Relaxed structures: Hf5TaRu6

Films of Hf5TaRu6 with (001) faces were cut to different thicknesses. Each has the bulk's composition, and bare surfaces. Indices refer to the conventional cell of the ordered crystal (Immm). On the cubic axes of the simpler crystal in which Hf and Ta aren't told apart, (001) is of the type {110}. The in-plane lattice was held at the bulk's, and all atoms relaxed.

Hf5TaRu6 (Immm), relaxed in PBEsol:
{"group": "Immm", "cell": {"a": 4.52, "b": 6.39, "c": 13.56}, "sites": [["Hf", "2a", 0, 0, 0], ["Hf", "4i", 0, 0, 0.334], ["Hf", "4j", 0, 0.5, 0.3331], ["Ru", "4h", 0, 0.2458, 0.5], ["Ru", "8l", 0, 0.2523, 0.1647], ["Ta", "2d", 0, 0.5, 0]]}

The (001) surface of Hf5TaRu6 (Immm), 6.8 Å film, relaxed in r2SCAN:
12
Lattice="6.429 0 0 0 4.5498 0 0 0 17.5263" pbc="T T F"
Hf 0 0 6.474
Hf 3.214 0 6.484
Ru 1.578 2.275 6.666
Ru 4.851 2.275 6.666
Ru 1.573 0 8.763
Ru 4.856 0 8.763
Ta 0 2.275 8.763
Hf 3.214 2.275 8.763
Ru 1.578 2.275 10.861
Ru 4.851 2.275 10.861
Hf 3.214 0 11.043
Hf 0 0 11.052

The (001) surface of Hf5TaRu6 (Immm), 6.8 Å film, relaxed in PBEsol:
12
Lattice="6.3902 0 0 0 4.5195 0 0 0 17.5263" pbc="T T F"
Hf 0 0 6.485
Hf 3.195 0 6.494
Ru 1.57 2.26 6.675
Ru 4.82 2.26 6.675
Ru 1.565 0 8.763
Ru 4.825 0 8.763
Ta 0 2.26 8.763
Hf 3.195 2.26 8.763
Ru 1.57 2.26 10.851
Ru 4.82 2.26 10.851
Hf 0 0 11.041
Hf 3.195 0 11.032

The (001) surface of Hf5TaRu6 (Immm), 13.6 Å film, relaxed in r2SCAN:
24
Lattice="6.429 0 0 0 4.5498 0 0 0 24.3065" pbc="T T F"
Hf 0 0 6.392
Hf 3.214 0 6.423
Ru 1.581 2.275 6.674
Ru 4.848 2.275 6.674
Ta 0 2.275 8.671
Hf 3.214 2.275 8.724
Ru 1.572 0 8.753
Ru 4.857 0 8.753
Hf 0 0 10.996
Hf 3.214 0 11.02
Ru 1.593 2.275 11.008
Ru 4.836 2.275 11.008
Ru 1.622 0 13.298
Ru 4.807 0 13.298
Hf 0 2.275 13.287
Hf 3.214 2.275 13.311
Hf 0 0 15.583
Ta 3.214 0 15.636
Ru 1.643 2.275 15.553
Ru 4.786 2.275 15.553
Ru 1.634 0 17.632
Ru 4.795 0 17.632
Hf 0 2.275 17.883
Hf 3.214 2.275 17.915

The (001) surface of Hf5TaRu6 (Immm), 13.6 Å film, relaxed in PBEsol:
24
Lattice="6.3902 0 0 0 4.5195 0 0 0 24.3065" pbc="T T F"
Hf 0 0 6.432
Hf 3.195 0 6.461
Ru 1.573 2.26 6.705
Ru 4.817 2.26 6.705
Ta 0 2.26 8.7
Hf 3.195 2.26 8.749
Ru 1.564 0 8.768
Ru 4.826 0 8.768
Hf 0 0 11.005
Hf 3.195 0 11.027
Ru 1.583 2.26 11.014
Ru 4.807 2.26 11.014
Ru 1.612 0 13.292
Ru 4.778 0 13.292
Hf 0 2.26 13.28
Hf 3.195 2.26 13.302
Ru 1.631 2.26 15.539
Ru 4.759 2.26 15.539
Hf 0 0 15.558
Ta 3.195 0 15.607
Ru 1.622 0 17.602
Ru 4.768 0 17.602
Hf 0 2.26 17.845
Hf 3.195 2.26 17.875

The (001) surface of Hf5TaRu6 (Immm), 20.3 Å film, relaxed in r2SCAN:
36
Lattice="6.429 0 0 0 4.5498 0 0 0 31.0867" pbc="T T F"
Hf 0 0 6.376
Hf 3.214 0 6.406
Ru 1.58 2.275 6.66
Ru 4.849 2.275 6.66
Ru 1.573 0 8.732
Ru 4.856 0 8.732
Ta 0 2.275 8.653
Hf 3.214 2.275 8.705
Hf 0 0 10.973
Hf 3.214 0 10.995
Ru 1.593 2.275 10.99
Ru 4.836 2.275 10.99
Ru 1.622 0 13.298
Ru 4.807 0 13.298
Hf 0 2.275 13.264
Hf 3.214 2.275 13.276
Hf 0 0 15.543
Ta 3.214 0 15.543
Ru 1.636 2.275 15.543
Ru 4.793 2.275 15.543
Ru 1.622 0 17.789
Ru 4.807 0 17.789
Hf 0 2.275 17.823
Hf 3.214 2.275 17.811
Hf 0 0 20.114
Hf 3.214 0 20.091
Ru 1.593 2.275 20.096
Ru 4.836 2.275 20.096
Ru 1.573 0 22.354
Ru 4.856 0 22.354
Ta 0 2.275 22.434
Hf 3.214 2.275 22.382
Ru 1.58 2.275 24.427
Ru 4.849 2.275 24.427
Hf 0 0 24.71
Hf 3.214 0 24.681

The (001) surface of Hf5TaRu6 (Immm), 20.3 Å film, relaxed in PBEsol:
36
Lattice="6.3902 0 0 0 4.5195 0 0 0 31.0867" pbc="T T F"
Hf 0 0 6.438
Hf 3.195 0 6.466
Ru 1.572 2.26 6.712
Ru 4.818 2.26 6.712
Ta 0 2.26 8.705
Ru 1.564 0 8.771
Ru 4.826 0 8.771
Hf 3.195 2.26 8.753
Hf 0 0 11.006
Hf 3.195 0 11.027
Ru 1.583 2.26 11.016
Ru 4.807 2.26 11.016
Ru 1.612 0 13.31
Ru 4.779 0 13.31
Hf 0 2.26 13.281
Hf 3.195 2.26 13.292
Hf 0 0 15.543
Ta 3.195 0 15.543
Ru 1.624 2.26 15.543
Ru 4.766 2.26 15.543
Ru 1.612 0 17.777
Ru 4.779 0 17.777
Hf 0 2.26 17.805
Hf 3.195 2.26 17.795
Hf 0 0 20.081
Hf 3.195 0 20.06
Ru 1.583 2.26 20.071
Ru 4.807 2.26 20.071
Ru 1.564 0 22.316
Ru 4.826 0 22.316
Hf 3.195 2.26 22.334
Ta 0 2.26 22.382
Ru 1.572 2.26 24.374
Ru 4.818 2.26 24.374
Hf 0 0 24.648
Hf 3.195 0 24.62
